Relaxed point defects in ZnTiNb2O8 (P2)

Each is one defect in a periodic cell, named by the atoms that it adds and removes. Nearby atoms may have rearranged, and its site needn't be the most stable one. Unless it was free, the lattice is the bulk crystal's, which may come from another functional.

One O vacancy (Nb16O63Ti8Zn8, charge +2), loosely relaxed in r2SCAN:
95
Lattice="9.3984 -5.6872 -0.0043 -9.3984 -5.6872 0.0043 0.2623 -5.6872 -9.9125" pbc="T T T"
Zn 0.23 -16.95 -9.875
Zn 4.927 -11.403 -9.883
Ti -2.055 -8.621 -9.899
Ti 2.662 -8.629 -9.875
O -1.056 -12.993 -9.246
O 3.81 -13.137 -9.045
O -5.805 -10.172 -9.014
O 3.568 -10.192 -9.014
O -1.069 -10.126 -8.961
O -0.91 -7.39 -9.03
O 3.796 -7.445 -9.024
O -0.957 -15.563 -8.855
O 1.513 -14.61 -8.321
O -3.215 -8.954 -8.315
O 1.465 -8.961 -8.337
O 6.14 -8.94 -8.337
O 1.272 -6.139 -8.254
O -3.424 -11.821 -8.221
O 6.008 -11.816 -8.227
O 1.242 -11.997 -8.14
Nb -0.073 -13.628 -7.836
Nb -6.845 -10.695 -7.473
Nb 2.497 -10.742 -7.452
Nb -4.495 -7.82 -7.457
Nb -2.131 -10.726 -7.413
Nb 7.246 -10.668 -7.393
Nb 0.187 -7.836 -7.434
Nb 4.877 -7.825 -7.394
O -0.834 -11.958 -6.679
O 3.784 -11.851 -6.628
O -0.867 -6.131 -6.629
O 3.802 -6.146 -6.627
O -5.744 -8.955 -6.523
O -1.072 -8.951 -6.508
O 3.619 -8.977 -6.539
O 8.367 -8.908 -6.488
O 1.481 -10.224 -5.876
O 6.227 -10.168 -5.866
O 1.308 -7.467 -5.861
O 1.499 -4.391 -5.873
O -3.157 -10.201 -5.843
O -3.41 -7.452 -5.835
O 6.006 -7.463 -5.83
Zn 0.042 -11.276 -4.975
Zn 4.814 -11.31 -4.988
Zn 4.947 -5.801 -4.982
Zn 0.137 -5.633 -4.966
Ti -2.255 -8.611 -4.949
Ti 2.482 -8.644 -4.949
Ti 7.255 -8.613 -4.915
Ti -6.689 -8.99 -4.831
O 3.441 -10.182 -4.053
O -5.781 -7.497 -4.103
O -1.047 -7.454 -4.077
O 3.679 -7.49 -4.078
O 8.409 -7.405 -4.093
O -1.245 -10.154 -4.025
O 3.579 -4.612 -4.004
O -1.21 -4.44 -4.045
O 1.152 -11.872 -3.376
O 1.32 -8.951 -3.388
O 6.056 -8.951 -3.383
O 1.387 -3.323 -3.388
O -3.375 -8.948 -3.348
O 1.159 -6.161 -3.31
O 5.874 -6.183 -3.251
O -3.578 -6.145 -3.307
Nb -2.241 -10.73 -2.484
Nb 2.382 -10.718 -2.502
Nb 4.776 -7.852 -2.463
Nb -4.69 -7.806 -2.523
Nb 0.027 -7.84 -2.482
Nb -2.31 -5.008 -2.492
Nb 0.125 -2.158 -2.474
Nb 2.353 -5.077 -2.362
O 3.688 -6.195 -1.659
O -5.732 -6.15 -1.687
O -1.002 -6.141 -1.731
O 8.433 -6.146 -1.656
O -1.243 -8.959 -1.571
O 3.496 -8.972 -1.582
O 3.491 -3.296 -1.586
O -1.18 -3.244 -1.575
O 1.352 -10.153 -0.924
O 5.874 -7.474 -0.866
O -3.6 -7.44 -0.888
O 1.158 -7.443 -0.884
O -3.296 -4.49 -0.902
O 1.341 -4.526 -0.862
O 6.078 -4.543 -0.858
O 1.226 -1.797 -0.928
Ti -2.538 -8.701 -0.093
Ti 2.347 -8.636 -0.033
Zn -4.683 -5.654 -0.011
Zn -0.069 -5.619 -0.015

One Zn vacancy (Nb16O64Ti8Zn7, charge -2), loosely relaxed in r2SCAN:
95
Lattice="9.3984 -5.6872 -0.0043 -9.3984 -5.6872 0.0043 0.2623 -5.6872 -9.9125" pbc="T T T"
Zn -4.441 -11.398 -9.878
Ti 2.706 -8.691 -9.852
Ti -2.046 -14.401 -9.848
O 3.805 -13.143 -9.054
O -0.987 -7.545 -9.051
O -0.897 -13.127 -9.025
O -5.786 -10.158 -8.99
O -1.114 -10.215 -9.032
O 3.61 -10.21 -8.998
O 3.803 -7.463 -9.003
O 8.221 -10.1 -8.945
O 1.476 -14.637 -8.341
O 5.959 -11.847 -8.26
O -3.248 -8.972 -8.348
O 1.475 -8.977 -8.315
O 6.114 -8.919 -8.317
O 1.281 -11.859 -8.235
O -3.414 -11.823 -8.204
O 1.322 -6.197 -8.171
Nb 0.183 -7.718 -7.601
Nb -4.554 -7.846 -7.474
Nb 0.196 -13.544 -7.425
Nb -6.872 -10.674 -7.432
Nb -2.103 -10.68 -7.442
Nb 2.528 -10.717 -7.418
Nb 7.201 -10.706 -7.426
Nb 4.919 -7.786 -7.348
O -0.868 -11.85 -6.627
O 3.816 -11.851 -6.629
O -1.051 -8.93 -6.567
O -0.895 -6.154 -6.64
O 3.827 -6.114 -6.611
O 8.318 -8.956 -6.526
O -5.782 -8.935 -6.502
O 3.614 -8.948 -6.547
O 6.172 -10.167 -5.868
O -3.177 -10.149 -5.866
O -3.383 -7.447 -5.871
O 1.478 -4.476 -5.871
O 1.3 -13.144 -5.849
O 1.509 -10.224 -5.838
O 1.251 -7.516 -5.807
O 6.024 -7.446 -5.799
Zn 4.83 -11.357 -4.96
Zn -4.57 -11.247 -4.954
Ti -2.192 -8.617 -5.039
Ti 2.42 -8.639 -4.999
Zn 0.149 -5.71 -4.985
Zn 0.11 -11.4 -4.928
Ti -6.945 -8.617 -4.866
Ti 7.242 -8.64 -4.914
O -1.037 -7.457 -4.066
O 8.411 -7.516 -4.111
O 3.639 -7.448 -4.119
O -1.248 -4.536 -4.073
O -1.216 -10.163 -4.042
O 3.487 -10.167 -4.05
O -5.752 -7.445 -4.04
O 3.438 -4.46 -4.047
O 1.343 -8.958 -3.387
O -3.353 -8.937 -3.404
O 6.047 -8.949 -3.368
O 1.156 -11.841 -3.274
O -3.554 -6.163 -3.286
O 1.129 -6.163 -3.287
O 5.834 -6.113 -3.308
O 1.316 -3.242 -3.342
Nb 4.744 -7.785 -2.565
Nb -2.266 -10.675 -2.475
Nb 2.457 -10.707 -2.49
Nb 0.065 -7.855 -2.487
Nb -2.269 -5.03 -2.493
Nb 2.362 -4.992 -2.47
Nb -4.583 -7.845 -2.435
Nb 0.075 -2.026 -2.308
O -5.695 -6.161 -1.653
O -1.018 -6.172 -1.679
O 8.341 -6.195 -1.743
O 3.677 -6.136 -1.712
O -1.213 -8.948 -1.57
O 3.547 -8.919 -1.6
O -1.212 -3.29 -1.596
O 3.513 -3.285 -1.562
O 1.442 -10.105 -0.967
O -3.54 -7.457 -0.862
O 5.859 -7.463 -0.914
O 1.161 -7.442 -0.89
O -3.347 -4.523 -0.913
O 1.376 -4.529 -0.88
O 6.05 -4.474 -0.92
O 1.251 -1.859 -0.862
Ti 2.31 -8.716 -0.063
Ti -2.439 -3.003 -0.057
Zn 0 -5.705 0.001
Zn 4.7 -5.71 -0.034

One Ti vacancy (Nb16O64Ti7Zn8, charge -4), loosely relaxed in r2SCAN:
95
Lattice="9.3984 -5.6872 -0.0043 -9.3984 -5.6872 0.0043 0.2623 -5.6872 -9.9125" pbc="T T T"
Zn 4.964 -11.388 -9.877
Ti -1.996 -8.632 -9.899
Zn 9.539 -11.399 -9.838
O -0.96 -13.137 -9.058
O 3.95 -13.015 -9.009
O -5.636 -10.339 -8.996
O -1.067 -10.181 -9.023
O 3.586 -10.19 -9.014
O 8.253 -10.147 -8.992
O 3.785 -7.503 -9.03
O -0.856 -7.449 -9.048
O 1.47 -8.973 -8.345
O -3.164 -8.939 -8.343
O 6.132 -8.917 -8.306
O 1.38 -14.747 -8.194
O 1.272 -11.86 -8.241
O -3.386 -11.839 -8.231
O 6.039 -11.818 -8.186
O 1.311 -6.189 -8.242
Nb -6.79 -10.607 -7.628
Nb 0.211 -13.514 -7.525
Nb -4.556 -7.83 -7.544
Nb -2.149 -10.663 -7.42
Nb 2.557 -10.726 -7.443
Nb 7.262 -10.656 -7.4
Nb 0.294 -7.813 -7.352
Nb 4.854 -7.75 -7.401
O 3.806 -11.856 -6.614
O -0.883 -11.794 -6.615
O -5.8 -8.976 -6.56
O 3.637 -8.978 -6.557
O -0.846 -6.135 -6.647
O 3.809 -6.139 -6.632
O -1.071 -8.914 -6.542
O 8.31 -8.904 -6.535
O -3.211 -10.153 -5.874
O 1.475 -10.185 -5.92
O 1.275 -13.186 -5.841
O 6.192 -10.148 -5.841
O 1.329 -7.511 -5.816
O -3.394 -7.418 -5.814
O 5.999 -7.439 -5.821
O 1.523 -4.568 -5.784
Zn -4.59 -11.339 -4.958
Zn 0.151 -11.338 -4.956
Ti -7.033 -8.785 -5.041
Ti 7.18 -8.616 -4.96
Ti -2.218 -8.547 -4.956
Zn -4.544 -5.718 -4.983
Ti 2.596 -8.783 -4.872
Zn 0.106 -5.719 -4.931
O 3.437 -10.256 -4.135
O -5.766 -7.512 -4.099
O 3.69 -7.498 -4.08
O -1.043 -7.417 -4.1
O 8.364 -7.438 -4.102
O -1.229 -4.46 -4.076
O -1.226 -10.152 -4.039
O 3.486 -4.499 -3.997
O 1.365 -8.975 -3.352
O -3.365 -8.916 -3.369
O 6.052 -8.904 -3.384
O 1.326 -3.291 -3.359
O 1.154 -11.827 -3.289
O 1.155 -6.167 -3.306
O -3.592 -6.134 -3.268
O 5.846 -6.107 -3.304
Nb -4.732 -7.813 -2.562
Nb -2.288 -10.662 -2.492
Nb -2.302 -4.969 -2.518
Nb 2.402 -5.038 -2.473
Nb 0.106 -2.064 -2.515
Nb 0.117 -7.831 -2.371
Nb 4.749 -7.824 -2.391
Nb 2.351 -10.609 -2.288
O 3.585 -9.063 -1.728
O -5.748 -6.19 -1.672
O 3.69 -6.173 -1.677
O 8.35 -6.152 -1.689
O -1.079 -6.132 -1.732
O -1.272 -8.938 -1.568
O 3.492 -3.286 -1.57
O -1.168 -3.231 -1.609
O 1.199 -10.339 -0.92
O 5.924 -7.451 -0.86
O -3.58 -7.449 -0.867
O 1.012 -7.323 -0.91
O -3.291 -4.462 -0.923
O 1.374 -4.502 -0.902
O 6.03 -4.495 -0.893
O 1.18 -1.814 -0.889
Zn -4.578 -5.713 -0.08
Ti -2.44 -8.631 -0.013
Zn -0.006 -5.701 -0.038
Ti 2.35 -2.98 -0.001

One Nb vacancy (Nb15O64Ti8Zn8, charge -5), loosely relaxed in r2SCAN:
95
Lattice="9.3984 -5.6872 -0.0043 -9.3984 -5.6872 0.0043 0.2623 -5.6872 -9.9125" pbc="T T T"
Zn 0.259 -11.459 -9.907
Zn 4.943 -11.41 -9.913
Ti 2.783 -14.597 -9.76
Ti -2.219 -14.296 -9.823
Ti 2.614 -8.653 -9.849
O -5.625 -10.184 -9.19
O -1.105 -10.223 -9.065
O -0.985 -7.557 -9.057
O -0.948 -13.129 -9.023
O 3.822 -13.145 -9.025
O 3.571 -10.217 -9.036
O 8.256 -10.148 -9.014
O 3.801 -7.501 -9.043
O 1.418 -14.606 -8.408
O 1.223 -6.163 -8.406
O 5.964 -11.845 -8.253
O -3.233 -8.973 -8.347
O 1.474 -8.969 -8.308
O 6.151 -8.935 -8.291
O -3.372 -11.807 -8.199
O 1.27 -11.845 -8.218
Nb 0.341 -7.494 -7.58
Nb 0.228 -13.571 -7.461
Nb 7.145 -10.63 -7.452
Nb 2.546 -10.691 -7.436
Nb -2.052 -10.63 -7.422
Nb -4.533 -7.885 -7.409
Nb 4.752 -7.492 -7.294
O 3.823 -11.845 -6.657
O -0.932 -6.118 -6.671
O -0.873 -11.846 -6.62
O 3.621 -8.97 -6.566
O -1.058 -8.936 -6.582
O 8.326 -8.973 -6.527
O -5.724 -8.917 -6.464
O 3.869 -6.162 -6.47
O 1.272 -13.143 -5.852
O -3.163 -10.149 -5.861
O 1.521 -10.215 -5.837
O 6.199 -10.221 -5.809
O 6.078 -7.556 -5.816
O 1.292 -7.499 -5.831
O -3.356 -7.442 -5.846
O 1.32 -4.494 -5.682
Ti -7.086 -8.907 -5.109
Zn 0.15 -11.41 -4.962
Ti 2.479 -8.651 -5.025
Ti 7.219 -8.672 -4.952
Ti -2.086 -8.61 -5.046
Zn -4.564 -5.771 -4.964
Zn -4.589 -11.119 -4.934
Zn 0.059 -5.792 -4.929
O 3.506 -10.198 -4.083
O -0.978 -7.464 -4.07
O 3.636 -7.481 -4.078
O 8.37 -7.463 -4.059
O -5.726 -7.409 -4.069
O -1.195 -10.179 -4.036
O -1.236 -4.523 -4.027
O 3.483 -4.402 -3.943
O -3.328 -8.964 -3.401
O 1.368 -8.968 -3.422
O 6.042 -8.96 -3.362
O 1.15 -11.834 -3.277
O -3.546 -6.199 -3.27
O 1.163 -6.178 -3.268
O 5.835 -6.111 -3.323
O 1.318 -3.257 -3.309
Nb -4.718 -7.912 -2.595
Nb -2.285 -10.66 -2.479
Nb 2.472 -10.702 -2.535
Nb 4.753 -7.81 -2.529
Nb -2.284 -5.063 -2.48
Nb 0.148 -7.911 -2.366
Nb 2.359 -5.014 -2.427
Nb 0.078 -2.122 -2.432
O 3.515 -8.944 -1.651
O -5.73 -6.18 -1.693
O -1.022 -6.199 -1.689
O 3.682 -6.148 -1.687
O -1.238 -8.962 -1.553
O 8.396 -6.111 -1.645
O -1.209 -3.272 -1.598
O 3.465 -3.281 -1.537
O 1.35 -10.091 -1.019
O -3.589 -7.465 -0.889
O 5.863 -7.463 -0.909
O 1.159 -7.41 -0.891
O -3.33 -4.524 -0.931
O 1.326 -4.511 -0.879
O 6.027 -4.494 -0.925
O 1.196 -1.794 -0.884
Zn 0.021 -11.115 -0.025
Zn -4.625 -5.793 -0.03
Ti -2.388 -2.987 -0.01

One Nb vacancy (Nb15O64Ti8Zn8, charge -4, atomic moments summing to 0.9 μB), loosely relaxed in r2SCAN:
95
Lattice="9.3984 -5.6872 -0.0043 -9.3984 -5.6872 0.0043 0.2623 -5.6872 -9.9125" pbc="T T T"
Zn 0.264 -11.452 -9.907
Ti 2.77 -14.58 -9.766
Ti -2.223 -14.306 -9.815
Ti 2.615 -8.651 -9.849
O -5.622 -10.19 -9.196
O -1.111 -10.227 -9.069
O -0.992 -7.556 -9.052
O -0.947 -13.131 -9.023
O 3.817 -13.148 -9.021
O 3.573 -10.217 -9.04
O 8.255 -10.144 -9.01
O 3.805 -7.498 -9.043
O 1.423 -14.609 -8.408
O 1.219 -6.16 -8.412
O 5.965 -11.849 -8.252
O -3.239 -8.976 -8.349
O 1.477 -8.972 -8.308
O 6.15 -8.936 -8.286
O -3.376 -11.807 -8.211
O 1.268 -11.845 -8.218
Nb 0.344 -7.498 -7.588
Nb 0.222 -13.568 -7.462
Nb 2.549 -10.694 -7.437
Nb -2.053 -10.634 -7.427
Nb 7.146 -10.636 -7.447
Nb -4.527 -7.882 -7.41
Nb 4.751 -7.5 -7.292
O 3.827 -11.845 -6.655
O -0.927 -6.119 -6.662
O -0.871 -11.848 -6.622
O 3.619 -8.969 -6.567
O -1.058 -8.936 -6.586
O 8.337 -8.976 -6.52
O -5.732 -8.922 -6.463
O 3.877 -6.156 -6.465
O 1.277 -13.148 -5.853
O -3.162 -10.148 -5.862
O 1.521 -10.217 -5.836
O 6.204 -10.225 -5.806
O 6.086 -7.554 -5.824
O 1.289 -7.498 -5.832
O -3.36 -7.446 -5.846
O 1.315 -4.501 -5.673
Ti -7.073 -8.889 -5.104
Ti -2.083 -8.618 -5.054
Zn 0.146 -11.413 -4.96
Ti 2.477 -8.648 -5.026
Zn -4.567 -5.765 -4.963
Zn -4.583 -11.117 -4.93
Ti 7.221 -8.672 -4.947
Zn 0.058 -5.804 -4.923
O 3.501 -10.197 -4.081
O -0.97 -7.458 -4.072
O 3.638 -7.481 -4.081
O 8.37 -7.461 -4.059
O -5.734 -7.414 -4.072
O -1.192 -10.171 -4.036
O -1.229 -4.525 -4.024
O 3.487 -4.392 -3.951
O -3.327 -8.96 -3.401
O 1.367 -8.965 -3.42
O 6.044 -8.963 -3.364
O 1.147 -11.835 -3.275
O -3.552 -6.2 -3.272
O 1.16 -6.174 -3.267
O 5.837 -6.109 -3.324
O 1.317 -3.26 -3.317
Nb -4.711 -7.915 -2.591
Nb -2.283 -10.661 -2.478
Nb 2.464 -10.697 -2.537
Nb 4.755 -7.813 -2.532
Nb -2.284 -5.07 -2.478
Nb 0.145 -7.915 -2.362
Nb 2.361 -5.012 -2.425
Nb 0.075 -2.125 -2.43
O -5.727 -6.174 -1.694
O -1.018 -6.2 -1.684
O 3.684 -6.147 -1.693
O -1.241 -8.959 -1.551
O 3.516 -8.946 -1.644
O 8.395 -6.111 -1.643
O -1.212 -3.276 -1.598
O 3.467 -3.279 -1.542
O 1.344 -10.079 -1.017
O -3.599 -7.458 -0.884
O 5.861 -7.46 -0.91
O 1.166 -7.41 -0.886
O -3.338 -4.526 -0.933
O 1.33 -4.51 -0.881
O 6.025 -4.485 -0.923
O 1.198 -1.796 -0.886
Zn 0.017 -11.111 -0.026
Zn -4.63 -5.802 -0.036
Zn 4.683 -5.727 -0.004
Ti -2.389 -2.984 -0.014

One interstitial O atom (Nb16O65Ti8Zn8, charge -2), relaxed in r2SCAN:
97
Lattice="9.3984 -5.6872 -0.0043 -9.3984 -5.6872 0.0043 0.2623 -5.6872 -9.9125" pbc="T T T"
Ti -2.118 -8.674 -9.875
Ti 2.584 -8.574 -9.898
O -0.845 -13.174 -9.075
O 8.324 -10.251 -9.073
O 3.731 -13.213 -9.009
O -5.813 -10.248 -9.012
O -1.159 -10.209 -8.981
O 3.578 -10.19 -8.961
O -0.948 -7.474 -8.988
O 3.801 -7.539 -8.949
O 6.24 -8.923 -8.549
O 1.455 -14.677 -8.315
O -3.272 -8.981 -8.284
O 1.413 -8.964 -8.313
O -3.425 -11.921 -8.206
O 1.27 -11.844 -8.234
O 5.966 -11.817 -8.249
O 1.287 -6.181 -8.232
Nb 7.283 -10.623 -7.554
Nb -4.525 -7.771 -7.468
Nb 0.205 -13.502 -7.446
Nb -6.795 -10.766 -7.425
Nb -2.202 -10.733 -7.409
Nb 2.535 -10.688 -7.404
Nb 0.193 -7.805 -7.391
Nb 5.016 -7.983 -7.327
O -0.878 -11.855 -6.66
O 3.833 -11.811 -6.594
O -5.732 -8.978 -6.555
O 3.834 -6.219 -6.61
O -0.891 -6.074 -6.624
O 8.339 -8.975 -6.532
O -1.087 -8.946 -6.533
O 3.478 -8.912 -6.534
O 5.859 -9.666 -6.4
O 1.333 -13.188 -5.849
O -3.194 -10.165 -5.841
O 1.462 -10.201 -5.829
O -3.41 -7.452 -5.823
O 1.261 -7.466 -5.793
O 6 -7.34 -5.756
O 1.554 -4.515 -5.839
Zn 0.097 -11.373 -4.954
Ti 7.088 -8.806 -4.967
Ti -6.875 -8.683 -4.981
Ti -2.224 -8.612 -4.97
Zn -4.539 -11.383 -4.947
Ti 2.465 -8.663 -4.931
Zn -4.489 -5.677 -4.896
Zn 0.068 -5.541 -4.93
O -2.595 -4.991 -4.612
O -1.097 -13.012 -4.156
O -1.219 -10.143 -4.075
O -5.698 -7.443 -4.106
O -1.046 -7.394 -4.109
O 3.459 -10.209 -4.03
O 3.623 -7.489 -4.023
O 3.548 -4.471 -4.016
O -0.786 -4.014 -3.718
O -3.331 -8.959 -3.391
O 1.306 -8.963 -3.355
O 1.117 -11.905 -3.285
O 6.069 -8.784 -3.275
O 1.161 -6.108 -3.299
O 1.531 -3.207 -3.341
O 5.807 -6.121 -3.238
O -3.687 -6.218 -2.991
Nb -0.062 -2.289 -2.671
Nb 2.385 -10.773 -2.483
Nb -2.227 -10.738 -2.525
Nb -4.649 -7.875 -2.526
Nb 0.069 -7.768 -2.516
Nb 2.418 -4.966 -2.46
Nb -2.297 -4.924 -2.546
Nb 4.713 -7.775 -2.384
O -1.159 -8.959 -1.66
O 8.364 -6.256 -1.719
O -1.034 -6.108 -1.722
O 3.465 -8.988 -1.565
O -5.84 -6.238 -1.603
O 3.688 -6.126 -1.62
O -1.257 -3.268 -1.468
O 3.51 -3.283 -1.504
O 6.122 -4.478 -0.969
O 1.338 -10.224 -0.897
O 1.165 -7.488 -0.894
O -3.364 -4.511 -0.92
O 1.365 -4.517 -0.9
O 1.094 -1.863 -0.914
O -3.56 -7.478 -0.849
O 5.818 -7.46 -0.791
Ti -2.334 -8.59 -0.121
Zn 0.033 -0.175 -0.06
Ti 2.288 -8.726 -0.011
Zn -4.675 -5.775 -0.01
Zn -0.038 -5.64 -0.002
Zn 4.729 -5.522 -0.007

One interstitial O atom (Nb16O65Ti8Zn8, charge -1, atomic moments summing to 0.9 μB), loosely relaxed in r2SCAN:
97
Lattice="9.3984 -5.6872 -0.0043 -9.3984 -5.6872 0.0043 0.2623 -5.6872 -9.9125" pbc="T T T"
Zn -4.427 -11.457 -9.893
Zn 4.983 -11.249 -9.897
Ti -2.096 -8.657 -9.854
Ti 2.606 -8.587 -9.895
O -0.881 -13.185 -9.067
O 3.754 -13.193 -9.015
O -5.809 -10.233 -9.005
O -1.168 -10.212 -8.98
O 3.569 -10.187 -8.97
O 8.286 -10.246 -9.027
O -0.933 -7.479 -9.001
O 3.812 -7.539 -8.954
O 6.208 -8.93 -8.479
O 1.457 -14.676 -8.321
O -3.273 -8.978 -8.291
O 1.416 -8.966 -8.342
O -3.435 -11.92 -8.199
O 1.245 -11.845 -8.249
O 5.969 -11.819 -8.231
O 1.3 -6.194 -8.246
Nb 0.208 -13.498 -7.459
Nb 7.273 -10.64 -7.485
Nb -4.528 -7.787 -7.461
Nb -6.806 -10.771 -7.426
Nb -2.209 -10.74 -7.405
Nb 2.51 -10.691 -7.417
Nb 0.196 -7.832 -7.39
Nb 4.981 -7.993 -7.304
O -0.863 -6.123 -6.671
O -0.885 -11.847 -6.643
O 3.788 -11.828 -6.615
O 3.832 -6.227 -6.61
O -5.742 -8.976 -6.548
O -1.102 -8.944 -6.529
O 3.449 -8.914 -6.543
O 8.314 -8.947 -6.541
O 5.801 -9.763 -6.273
O 1.309 -13.19 -5.85
O 1.535 -4.521 -5.852
O 1.434 -10.181 -5.85
O -3.218 -10.136 -5.844
O 1.248 -7.45 -5.789
O -3.411 -7.388 -5.816
O 6.028 -7.336 -5.781
Zn 4.89 -11.304 -4.984
Ti -6.894 -8.682 -4.983
Ti 7.163 -8.675 -4.953
Ti -2.244 -8.599 -4.968
Zn -4.55 -11.356 -4.948
Zn 0.09 -11.349 -4.941
Ti 2.451 -8.662 -4.92
Zn 0.132 -5.651 -4.948
O -2.229 -4.919 -4.742
O 3.436 -10.204 -4.052
O -1.245 -10.139 -4.061
O -5.735 -7.455 -4.099
O -1.043 -7.409 -4.093
O 8.317 -7.336 -4.124
O 3.631 -7.498 -4.041
O 3.515 -4.485 -4.031
O -0.755 -4.107 -3.661
O 1.298 -8.975 -3.351
O -3.354 -8.941 -3.384
O 1.115 -11.893 -3.28
O 6.058 -8.863 -3.334
O 1.173 -6.148 -3.272
O 5.816 -6.14 -3.253
O 1.5 -3.216 -3.34
O -3.67 -6.152 -3.183
Nb -0.015 -2.267 -2.591
Nb 2.386 -10.76 -2.485
Nb -2.246 -10.729 -2.504
Nb -4.665 -7.839 -2.532
Nb 0.058 -7.792 -2.489
Nb -2.31 -4.956 -2.514
Nb 2.425 -4.989 -2.458
Nb 4.733 -7.791 -2.411
O 8.372 -6.223 -1.702
O -1.047 -6.132 -1.704
O -1.181 -8.966 -1.62
O 3.473 -8.98 -1.576
O -5.792 -6.207 -1.623
O 3.7 -6.142 -1.629
O -1.249 -3.251 -1.465
O 3.514 -3.271 -1.531
O 1.351 -10.218 -0.895
O 1.159 -7.491 -0.88
O -3.541 -7.449 -0.896
O -3.347 -4.538 -0.936
O 1.365 -4.508 -0.91
O 6.099 -4.483 -0.946
O 1.115 -1.84 -0.921
O 5.832 -7.488 -0.822
Ti -2.37 -8.603 -0.085
Ti 2.304 -8.719 -0.01
Zn -0.039 -5.632 -0.014
Zn 0.011 -0.114 -0.029

One interstitial Zn atom (Nb16O64Ti8Zn9, charge +2), loosely relaxed in r2SCAN:
97
Lattice="9.3984 -5.6872 -0.0043 -9.3984 -5.6872 0.0043 0.2623 -5.6872 -9.9125" pbc="T T T"
Ti -2.039 -14.243 -9.901
Ti 2.617 -14.249 -9.889
Zn 0.258 -11.365 -9.891
Zn 9.643 -11.372 -9.899
Zn 5.052 -11.33 -9.905
Ti -2.017 -8.624 -9.886
O -0.84 -13.109 -9.023
O 3.806 -13.109 -8.982
O -5.751 -10.161 -9.042
O -1.082 -10.144 -8.995
O 3.689 -10.126 -9.032
O 8.333 -10.137 -9.022
O -0.858 -7.434 -9.033
O 3.813 -7.429 -9.008
O 1.523 -14.635 -8.317
O -3.196 -8.927 -8.312
O 1.521 -8.94 -8.327
O 6.224 -8.916 -8.34
O 1.319 -6.172 -8.259
O -3.389 -11.822 -8.237
O 1.34 -11.827 -8.238
O 6.006 -11.82 -8.204
Nb 2.609 -10.626 -7.55
Nb -6.762 -10.737 -7.518
Nb 7.323 -10.675 -7.477
Nb 0.27 -13.487 -7.404
Nb -2.13 -10.687 -7.428
Nb -4.471 -7.818 -7.418
Nb 0.238 -7.81 -7.403
Nb 4.937 -7.83 -7.433
O -0.827 -11.82 -6.638
O 3.839 -11.786 -6.585
O 3.863 -6.154 -6.622
O -0.831 -6.143 -6.638
O -5.712 -8.996 -6.53
O -1.039 -8.932 -6.508
O 3.666 -8.949 -6.526
O 8.398 -8.928 -6.536
O 6.271 -10.066 -5.919
O 1.534 -4.581 -5.887
O 1.401 -13.239 -5.825
O 1.553 -10.263 -5.841
O -3.148 -10.143 -5.841
O 1.353 -7.513 -5.831
O -3.392 -7.399 -5.803
O 6.047 -7.397 -5.84
Zn -4.478 -11.412 -4.951
Ti 7.228 -8.594 -4.978
Zn -4.268 -5.605 -4.985
Zn 2.533 -11.868 -4.945
Zn -0.062 -11.227 -4.926
Ti -6.868 -8.99 -4.94
Ti -2.215 -8.61 -4.943
Ti 2.558 -8.634 -4.923
Zn 0.111 -5.664 -4.928
O -0.974 -13.07 -4.107
O -5.742 -7.552 -4.063
O -1.01 -7.388 -4.089
O 3.495 -10.261 -4.049
O -1.218 -10.046 -3.966
O 3.719 -7.509 -4.04
O 3.516 -4.59 -4.003
O -1.202 -4.427 -4.041
O 1.384 -8.953 -3.36
O -3.355 -8.925 -3.365
O 6.086 -8.917 -3.399
O 1.365 -3.312 -3.359
O 1.201 -11.782 -3.322
O 5.885 -6.152 -3.252
O -3.525 -6.135 -3.254
O 1.176 -6.149 -3.276
Nb -4.619 -7.807 -2.465
Nb 0.073 -7.828 -2.515
Nb -2.237 -4.986 -2.47
Nb 0.094 -2.13 -2.52
Nb -2.281 -10.676 -2.423
Nb 4.845 -7.834 -2.416
Nb 2.416 -5.061 -2.375
Nb 2.422 -10.636 -2.338
O -5.698 -6.144 -1.655
O -0.982 -6.135 -1.671
O 8.433 -6.134 -1.698
O -1.177 -8.907 -1.552
O 3.506 -8.946 -1.565
O 3.729 -6.181 -1.63
O 3.514 -3.266 -1.576
O -1.153 -3.23 -1.574
O -3.511 -7.414 -0.863
O 1.206 -7.431 -0.901
O -3.308 -4.415 -0.936
O 6.1 -4.436 -0.89
O 1.223 -1.734 -0.932
O 1.353 -10.141 -0.849
O 5.919 -7.412 -0.843
O 1.399 -4.483 -0.845
Zn -4.608 -5.638 -0.018
Ti 2.379 -2.879 -0.025
